Relaxed structures: Fm-3m InTe(100) on Pca21 ZrO2(110)

6 cells of InTe(100) on 3 of ZrO2(110), with [011] along [1-11]; the film is strained by +1.7% and −4.8% in the plane and +1.0% along its normal. The learned potential PET-MAD placed the film on the substrate, for up to three pairs of terminations. DFT then relaxed up to 6 Å on each side of the interface, with the rest of the substrate held and the rest of the film rigid, and the same atoms of each slab alone.

The interface (24 In, 120 O, 24 Te and 60 Zr atoms), relaxed in r2SCAN+rVV10:
228
Lattice="5.0854 7.3101 0 -10.1708 7.3101 0 0 0 43.2" pbc="T T F"
O -3.87 3.359 7.146
O 1.215 3.359 7.146
O -3.87 10.669 7.146
O -6.729 7.774 7.179
O -1.644 7.774 7.179
O 3.441 7.774 7.179
O -1.233 3.262 7.354
O -6.319 10.572 7.354
O -1.233 10.572 7.354
Zr -0.067 1.582 7.627
Zr -5.048 4.946 7.595
Zr 0.037 4.946 7.595
Zr -5.152 8.892 7.627
Zr -0.067 8.892 7.627
Zr -5.048 12.256 7.595
O -9.315 6.869 7.688
O -4.23 6.869 7.688
O 0.856 6.869 7.688
O -6.859 5.369 8.508
O -1.773 5.369 8.508
O 3.312 5.369 8.508
Zr -2.532 3.383 8.931
Zr -7.601 7.21 8.944
Zr -2.515 7.21 8.944
Zr 2.57 7.21 8.944
Zr -7.617 10.693 8.931
Zr -2.532 10.693 8.931
O -8.891 9.002 9.256
O -3.805 9.002 9.256
O 1.28 9.002 9.256
O -1.24 1.618 9.376
O -4.314 4.556 9.368
O 0.772 4.556 9.368
O -6.326 8.928 9.376
O -1.24 8.928 9.376
O -4.314 11.866 9.368
O -8.907 6.861 10.749
O -3.821 6.861 10.749
O 1.264 6.861 10.749
O -1.823 3.972 10.797
O -6.909 11.282 10.797
O -1.823 11.282 10.797
O -6.36 6.755 10.912
O -1.275 6.755 10.912
O 3.811 6.755 10.912
Zr 0.03 1.262 11.063
Zr -5.055 8.573 11.063
Zr 0.03 8.573 11.063
Zr -5.103 5.088 11.207
Zr -0.018 5.088 11.207
Zr -5.103 12.398 11.207
O 0.712 3.098 11.663
O -4.373 10.408 11.663
O 0.712 10.408 11.663
O -1.833 1.59 12.115
O -6.919 8.9 12.115
O -1.833 8.9 12.115
Zr -7.62 6.93 12.627
Zr -2.534 6.93 12.627
Zr 2.551 6.93 12.627
Zr -2.534 3.395 12.752
Zr -7.62 10.706 12.752
Zr -2.534 10.706 12.752
O -3.814 5.247 12.878
O 1.272 5.247 12.878
O -3.814 12.557 12.878
O -6.357 5.114 13.006
O -1.271 5.114 13.006
O -9.462 8.007 12.973
O -4.376 8.007 12.973
O 0.709 8.007 12.973
O -6.357 12.424 13.006
O -3.814 3.077 14.423
O 1.272 3.077 14.423
O -3.814 10.387 14.423
O -6.919 7.495 14.456
O -1.833 7.495 14.456
O 3.252 7.494 14.456
O -1.271 2.944 14.551
O -6.357 10.254 14.551
O -1.271 10.254 14.551
Zr -5.077 4.796 14.677
Zr 0.008 4.796 14.677
Zr -5.077 12.106 14.677
Zr 0.008 1.261 14.802
Zr -5.077 8.571 14.802
Zr 0.008 8.571 14.802
O -4.376 6.601 15.315
O 0.709 6.601 15.315
O -4.376 13.911 15.315
O -6.919 5.098 15.767
O -1.834 5.098 15.767
O 3.252 5.098 15.767
Zr -2.534 3.129 16.279
Zr -7.62 10.439 16.279
Zr -2.535 10.439 16.279
Zr -7.62 6.904 16.404
Zr -2.534 6.904 16.404
Zr 2.551 6.904 16.404
O -8.899 8.756 16.53
O -3.814 8.756 16.53
O 1.272 8.756 16.53
O -4.376 4.205 16.625
O 0.709 4.205 16.625
O -4.376 11.515 16.625
O -1.271 1.312 16.658
O -6.357 8.623 16.658
O -1.271 8.623 16.658
O -1.833 3.693 18.108
O -8.899 6.585 18.075
O -3.814 6.585 18.075
O 1.272 6.585 18.075
O -6.919 11.003 18.108
O -1.833 11.003 18.108
O -6.357 6.452 18.203
O -1.271 6.452 18.203
O 3.814 6.452 18.203
Zr 0.008 0.994 18.329
Zr -5.077 8.304 18.329
Zr 0.008 8.304 18.329
Zr -5.077 4.769 18.454
Zr 0.008 4.769 18.454
Zr -5.077 12.079 18.454
O 0.709 2.799 18.967
O -4.376 10.109 18.967
O 0.709 10.109 18.967
O -6.929 8.599 19.415
O -1.825 8.6 19.422
O -1.796 1.292 19.46
Zr -7.619 6.624 19.909
Zr -2.559 6.616 19.894
Zr 2.542 6.618 19.917
Zr -7.621 10.44 20.029
Zr -2.523 10.428 20.024
Zr -2.542 3.104 20.052
O -3.817 4.962 20.152
O 1.26 4.971 20.162
O -3.809 12.267 20.169
O -6.352 4.841 20.331
O -1.272 4.786 20.348
O -9.433 7.728 20.314
O -4.377 7.705 20.275
O 0.75 7.744 20.275
O -6.359 12.143 20.309
O -3.808 2.89 21.717
O 1.239 2.88 21.74
O -1.782 7.098 21.713
O -3.793 10.056 21.664
O -6.846 7.106 21.766
O 3.278 7.121 21.798
O -6.384 9.954 21.759
O -1.279 10.014 21.786
O -1.288 2.631 21.911
Zr -0.041 0.935 22.123
Zr -5.114 4.519 22.073
Zr -0.05 4.532 22.091
Zr -5.085 8.306 22.117
Zr -0.026 8.338 22.1
Zr -5.074 11.775 22.072
O -4.333 6.293 22.62
O 0.708 6.308 22.611
O -4.315 13.567 22.668
O 3.314 4.793 23.136
O -1.773 4.809 23.281
O -1.799 12.111 23.312
Zr -7.705 10.149 23.438
O 1.355 8.444 23.544
Zr -2.589 10.116 23.48
Zr -2.586 2.796 23.551
Zr 2.475 6.642 23.631
Zr -2.535 6.743 23.572
Zr -7.631 6.751 23.615
O -8.873 8.448 23.601
O -3.806 8.421 23.731
O -1.321 8.38 23.828
O -6.405 8.468 23.909
O -4.409 11.004 23.869
O -4.369 3.772 23.981
O 0.924 4.044 24.071
O 3.739 8.274 24.121
In -5.227 9.477 25.655
In -4.801 3.609 26.099
In 0.957 4.461 26.277
In -1.103 0.807 26.443
Te -5.198 6.431 26.392
Te -6.204 12.49 26.356
Te -1.907 3.625 26.516
Te 0.865 7.441 26.456
Te -2.392 10.062 26.562
In -3.175 13.012 26.586
In -2.122 6.927 26.704
Te -8.489 8.944 26.688
In -5.217 6.346 29.479
In 0.799 7.573 29.53
In -6.133 12.363 29.477
Te -2.212 6.889 29.622
Te -3.122 13.091 29.568
In -1.839 3.784 29.741
In -8.557 8.881 29.668
Te 0.31 10.602 29.724
Te 1.076 4.528 29.814
Te 3.757 8.114 29.767
Te -5.617 9.367 29.782
In -2.655 10 29.762
Te -1.815 3.886 32.858
Te -5.205 6.322 32.858
Te 0.728 7.541 32.858
Te -8.595 8.759 32.858
Te -2.663 9.977 32.858
Te -6.053 12.414 32.858
In 1.149 4.492 33.065
In -2.241 6.928 33.065
In 3.692 8.147 33.065
In -5.631 9.365 33.065
In 0.302 10.583 33.065
In -3.088 13.02 33.065
In -1.821 3.889 35.872
In -5.211 6.326 35.872
In 0.722 7.544 35.872
In -8.601 8.763 35.872
In -2.668 9.981 35.872
In -6.059 12.418 35.872
Te 1.147 4.503 36.197
Te -2.243 6.94 36.197
Te 3.69 8.159 36.197
Te -5.633 9.377 36.197
Te 0.3 10.595 36.197
Te -3.091 13.032 36.197

The strained slab of Fm-3m InTe(100) alone (24 In and 24 Te atoms), relaxed in r2SCAN+rVV10:
48
Lattice="5.0854 7.3101 0 -10.1708 7.3101 0 0 0 23.04" pbc="T T F"
Te -1.829 3.77 6.606
Te -5.218 6.207 6.607
Te 0.793 7.559 6.606
Te -8.608 8.643 6.606
Te -2.598 9.998 6.606
Te -5.989 12.434 6.607
In 1.177 4.445 6.906
In -2.212 6.883 6.905
In -5.603 9.319 6.906
In 3.72 8.102 7.025
In 0.329 10.537 7.024
In -3.061 12.975 7.025
In -1.784 3.848 9.738
In -5.172 6.285 9.738
In 0.75 7.478 9.739
In -8.563 8.72 9.738
In -2.641 9.916 9.738
In -6.031 12.353 9.739
Te 1.178 4.444 9.948
Te -2.211 6.882 9.948
Te -5.602 9.319 9.948
Te 3.721 8.101 9.992
Te 0.331 10.538 9.992
Te -3.059 12.975 9.992
Te -1.787 3.844 13.066
Te -5.177 6.28 13.066
Te 0.756 7.499 13.066
Te -8.568 8.717 13.066
Te -2.635 9.936 13.066
Te -6.025 12.372 13.066
In 1.177 4.45 13.274
In -2.213 6.886 13.274
In 3.72 8.105 13.274
In -5.603 9.323 13.274
In 0.33 10.541 13.274
In -3.061 12.978 13.274
In -1.793 3.848 16.08
In -5.183 6.284 16.08
In 0.75 7.503 16.08
In -8.573 8.721 16.08
In -2.64 9.939 16.08
In -6.031 12.376 16.08
Te 1.175 4.462 16.406
Te -2.215 6.898 16.406
Te 3.718 8.117 16.406
Te -5.605 9.335 16.406
Te 0.328 10.553 16.406
Te -3.063 12.99 16.406

The interface (24 In, 120 O, 24 Te and 60 Zr atoms), relaxed in r2SCAN+rVV10:
228
Lattice="5.0854 7.3101 0 -10.1708 7.3101 0 0 0 43.2" pbc="T T F"
O -7.349 5.507 6.65
O -2.263 5.507 6.65
O 2.822 5.507 6.65
Zr -2.732 3.627 7.417
Zr 2.353 3.627 7.417
Zr -2.732 10.938 7.417
O -1.233 1.583 7.52
O -6.318 8.893 7.52
O -1.233 8.893 7.52
O -8.799 8.977 7.538
O -3.714 8.977 7.538
O 1.371 8.977 7.538
Zr -7.548 7.285 7.581
Zr -2.463 7.285 7.581
Zr 2.623 7.285 7.581
O -4.513 4.38 7.681
O 0.573 4.38 7.681
O -4.513 11.69 7.681
O -8.927 6.842 9.038
O -3.842 6.842 9.038
O 1.244 6.842 9.038
O -1.921 4.057 9.12
O -7.006 11.367 9.12
O -1.921 11.367 9.12
Zr 0.017 1.344 9.155
O -6.351 6.774 9.213
O -1.265 6.774 9.213
O 3.82 6.774 9.213
Zr -5.069 8.654 9.155
Zr 0.017 8.654 9.155
Zr -5.078 5.056 9.476
Zr 0.008 5.056 9.476
Zr -5.078 12.366 9.476
O 0.665 3.089 9.999
O -4.421 10.399 9.999
O 0.665 10.399 9.999
O -1.873 1.618 10.364
O -6.958 8.928 10.364
O -1.873 8.928 10.364
Zr -7.651 6.98 10.953
Zr -2.566 6.98 10.953
Zr 2.52 6.98 10.953
Zr -2.551 3.383 11.082
Zr -7.636 10.694 11.082
Zr -2.551 10.694 11.082
O -3.811 5.254 11.19
O 1.275 5.254 11.19
O -3.811 12.564 11.19
O -6.359 5.104 11.305
O -1.274 5.104 11.305
O -9.469 8.011 11.259
O -4.384 8.011 11.259
O 0.701 8.011 11.259
O -6.359 12.414 11.305
O -3.814 3.077 12.721
O 1.272 3.077 12.721
O -3.814 10.387 12.721
O -1.271 2.944 12.849
O -6.919 7.495 12.754
O -1.833 7.495 12.754
O 3.252 7.494 12.754
O -6.357 10.254 12.849
O -1.271 10.254 12.849
Zr -5.077 4.796 12.976
Zr 0.008 4.796 12.976
Zr -5.077 12.106 12.976
Zr 0.008 1.261 13.1
Zr -5.077 8.571 13.1
Zr 0.008 8.571 13.1
O -4.376 6.601 13.613
O 0.709 6.601 13.613
O -4.376 13.911 13.613
O -6.919 5.098 14.065
O -1.834 5.098 14.065
O 3.252 5.098 14.065
Zr -2.534 3.129 14.577
Zr -7.62 10.439 14.577
Zr -2.535 10.439 14.577
Zr -7.62 6.904 14.702
Zr -2.534 6.904 14.702
Zr 2.551 6.904 14.702
O -8.899 8.756 14.828
O -3.814 8.756 14.828
O 1.272 8.756 14.828
O -4.376 4.205 14.923
O 0.709 4.205 14.923
O -4.376 11.515 14.923
O -1.271 1.312 14.956
O -6.357 8.623 14.956
O -1.271 8.623 14.956
O -1.833 3.693 16.406
O -8.899 6.585 16.373
O -3.814 6.585 16.373
O 1.272 6.585 16.373
O -6.919 11.003 16.406
O -1.833 11.003 16.406
O -6.357 6.452 16.501
O -1.271 6.452 16.501
O 3.814 6.452 16.501
Zr 0.008 0.994 16.628
Zr -5.077 8.304 16.628
Zr 0.008 8.304 16.628
Zr -5.077 4.769 16.753
Zr 0.008 4.769 16.753
Zr -5.077 12.079 16.753
O 0.709 2.799 17.265
O -4.376 10.109 17.265
O 0.709 10.109 17.265
O -6.919 8.607 17.717
O -1.833 8.607 17.717
O 3.252 8.607 17.717
Zr -7.62 6.637 18.229
Zr -2.534 6.637 18.229
Zr 2.551 6.637 18.229
Zr -2.534 3.102 18.354
Zr -7.62 10.412 18.354
Zr -2.534 10.412 18.354
O -3.814 4.954 18.48
O 1.271 4.954 18.48
O -3.814 12.264 18.48
O -6.357 4.821 18.608
O -1.271 4.821 18.608
O -9.462 7.713 18.575
O -4.376 7.713 18.575
O 0.709 7.713 18.575
O -6.357 12.131 18.608
O -3.801 2.782 20
O 1.26 2.765 20.019
O -3.82 10.101 20.007
O -6.914 7.151 20.083
O -1.834 7.183 20.06
O 3.254 7.193 20.055
O -6.365 9.936 20.141
O -1.276 10.007 20.145
O -1.276 2.689 20.215
Zr -5.041 4.494 20.239
Zr 0.042 4.477 20.267
Zr -5.113 11.816 20.264
Zr -0.017 0.936 20.395
Zr -5.108 8.256 20.383
Zr -0.006 8.278 20.373
O -4.336 6.304 20.843
O 0.675 6.301 20.913
O -4.367 13.593 20.919
O 3.201 4.797 21.3
O -6.699 4.832 21.635
O -1.631 4.84 21.648
Zr -2.574 10.144 21.878
Zr -7.606 10.157 21.927
Zr -2.517 2.825 21.972
O -4.289 3.936 22.149
Zr -7.618 6.616 22.131
Zr -2.589 6.649 22.057
Zr 2.486 6.55 22.09
O 1.259 8.469 22.092
O -8.905 8.431 22.161
O -1.286 8.403 22.218
O -3.833 8.458 22.152
O -4.44 11.14 22.187
O -1.331 0.992 22.275
O 0.754 3.899 22.265
O -6.344 8.326 22.301
O -3.962 6.243 23.553
O -3.848 13.387 23.611
Zr -0.002 0.371 23.745
Zr -5.447 4.479 23.71
Zr -0.37 4.752 23.698
O 3.768 6.094 23.712
O 1.126 6.387 23.701
O -6.927 10.722 23.667
O -1.996 10.658 23.686
O -1.804 3.342 23.79
O -1.403 6.463 23.815
Zr 0.005 8.082 23.797
Zr -5.04 7.911 23.873
O -6.415 6.367 23.973
Zr -5.193 11.659 23.963
O 0.493 9.932 24.403
O -4.627 9.758 24.767
O 0.307 1.59 25.144
In -3.198 3.624 25.932
Te -0.263 4.644 26.748
Te -3.879 7.011 26.826
In -0.828 7.72 26.876
Te 2.362 8.16 26.919
In -4.116 9.915 26.944
Te -4.719 12.905 26.852
Te -1.302 10.8 27.004
Te -7.184 9.419 27.089
In 0.053 1.731 27.199
In 2.57 5.141 27.19
In -6.865 6.427 27.204
In -3.838 7.005 29.934
Te -0.847 7.699 29.9
In 2.122 8.324 29.954
In -1.258 10.742 29.99
In -0.483 4.617 30.141
In -7.162 9.486 30.064
In -4.681 13.056 30.118
Te 0.034 1.527 30.207
Te -3.423 3.995 30.169
Te 2.514 5.23 30.172
Te -4.219 10.054 30.216
Te -6.814 6.437 30.256
Te -0.416 4.594 33.278
Te -3.806 7.031 33.278
Te 2.127 8.249 33.278
Te -7.196 9.468 33.278
Te -1.263 10.686 33.278
Te -4.654 13.123 33.278
In 0.006 1.545 33.486
In -3.385 3.982 33.486
In 2.548 5.2 33.486
In -6.775 6.419 33.486
In -0.842 7.637 33.486
In -4.232 10.074 33.486
In -0.422 4.598 36.292
In -3.812 7.035 36.292
In 2.121 8.253 36.292
In -7.202 9.471 36.292
In -1.269 10.69 36.292
In -4.66 13.127 36.292
Te 0.003 1.557 36.618
Te -3.387 3.994 36.618
Te 2.546 5.212 36.618
Te -6.777 6.43 36.618
Te -0.844 7.649 36.618
Te -4.234 10.085 36.618
